Relaxed structures: Pnma La2TiO5(001) on P-6m2 InSe(0001)

2 cells of La2TiO5(001) on 6 of InSe(0001), with [010] along [11-20]; the film is strained by +2.7% and −4.9% in the plane and +1.1% along its normal. The learned potential PET-MAD placed the film on the substrate, for up to three pairs of terminations. DFT then relaxed up to 6 Å on each side of the interface, with the rest of the substrate held and the rest of the film rigid, and the same atoms of each slab alone.

The strained slab of Pnma La2TiO5(001) alone (32 La, 80 O and 16 Ti atoms), relaxed in r2SCAN+rVV10:
128
Lattice="4.026 0 0 0 20.9196 0 0 0 38.4" pbc="T T F"
O 2.067 8.567 7.231
O 2.072 19.04 7.226
La 0.055 10.138 7.282
La 0.042 20.603 7.289
O 2.068 10.943 8.241
O 2.067 0.483 8.263
Ti 2.067 8.443 9.075
O 0.055 8.872 9.135
Ti 2.063 18.905 9.073
O 0.054 19.33 9.133
O 2.068 6.763 9.673
O 2.066 17.222 9.658
La 0.054 5.336 10.235
La 0.053 15.8 10.233
O 2.068 4.11 10.371
O 2.067 14.574 10.371
O 2.067 9.336 10.789
O 2.067 19.791 10.787
La 0.054 0.205 10.962
La 0.054 10.664 10.966
O 2.066 1.389 11.682
O 2.067 11.853 11.68
Ti 2.062 3.133 11.955
O 0.056 3.526 11.983
Ti 2.067 13.595 11.954
O 0.054 13.989 11.983
O 0.054 6.491 12.208
O 0.054 16.952 12.207
La 2.068 7.871 12.651
La 2.067 18.333 12.654
O 0.054 9.342 12.966
O 0.054 19.803 12.966
O 2.067 3.528 13.786
O 2.067 13.988 13.786
La 0.054 4.989 14.093
La 0.054 15.448 14.093
O 2.068 6.321 14.543
O 2.068 16.78 14.543
O 2.067 9.224 14.813
Ti 0.056 9.626 14.848
O 2.067 19.684 14.813
Ti 0.056 20.085 14.848
O 0.054 0.815 15.409
O 0.054 11.274 15.409
La 2.066 2.176 15.875
La 2.066 12.636 15.875
O 0.054 3.475 16.04
O 0.054 13.935 16.04
O 0.054 8.704 16.481
O 0.054 19.163 16.481
La 2.067 7.404 16.646
La 2.067 17.864 16.646
O 0.055 6.044 17.113
O 0.055 16.504 17.113
O 2.068 3.995 17.712
Ti 0.058 4.396 17.675
O 2.068 14.454 17.712
Ti 0.058 14.856 17.675
O 2.07 1.098 17.977
O 2.07 11.557 17.977
La 0.055 10.22 18.424
La 0.055 20.68 18.424
O 2.067 8.762 18.73
O 2.067 19.222 18.73
O 0.055 4.114 19.537
O 0.055 14.574 19.537
La 2.068 2.654 19.841
La 2.068 13.114 19.841
O 0.055 1.319 20.288
O 0.055 11.779 20.288
Ti 2.067 8.473 20.589
O 0.055 8.877 20.554
Ti 2.067 18.933 20.589
O 0.055 19.336 20.554
O 2.068 6.818 21.133
O 2.068 17.278 21.133
La 0.056 5.463 21.628
La 0.056 15.923 21.628
O 2.068 4.162 21.792
O 2.068 14.622 21.792
O 2.067 9.386 22.231
O 2.067 19.846 22.231
La 0.055 0.231 22.392
La 0.055 10.691 22.392
O 2.068 1.589 22.874
O 2.068 12.049 22.874
Ti 2.065 3.241 23.428
Ti 2.065 13.701 23.428
O 0.055 3.645 23.462
O 0.055 14.105 23.462
O 0.052 6.545 23.734
O 0.052 17.005 23.734
La 2.067 7.885 24.183
La 2.067 18.345 24.183
O 0.054 9.343 24.488
O 0.054 19.802 24.488
O 2.067 3.554 25.308
O 2.067 14.014 25.308
La 0.055 5.038 25.666
La 0.055 15.498 25.666
O 2.068 6.424 26.059
O 2.068 16.884 26.059
O 2.064 9.319 26.278
Ti 0.069 9.734 26.311
O 2.064 19.779 26.278
Ti 0.069 20.194 26.311
O 0.058 1.012 26.508
O 0.058 11.471 26.508
La 2.071 2.212 27.273
La 2.071 12.672 27.273
O 0.056 3.455 27.468
O 0.056 13.915 27.468
O 0.054 8.813 27.926
O 0.054 19.273 27.926
La 2.069 7.568 28.051
La 2.069 18.027 28.051
O 0.054 6.074 28.277
O 0.054 16.533 28.277
O 2.067 3.975 29.125
Ti 0.054 4.505 29.124
O 2.067 14.435 29.125
Ti 0.054 14.965 29.124
O 0.034 2.142 30.667
O 0.034 12.601 30.667
O 0.058 4.761 30.905
O 0.058 15.221 30.905
La 2.068 3.087 31.231
La 2.068 13.547 31.231
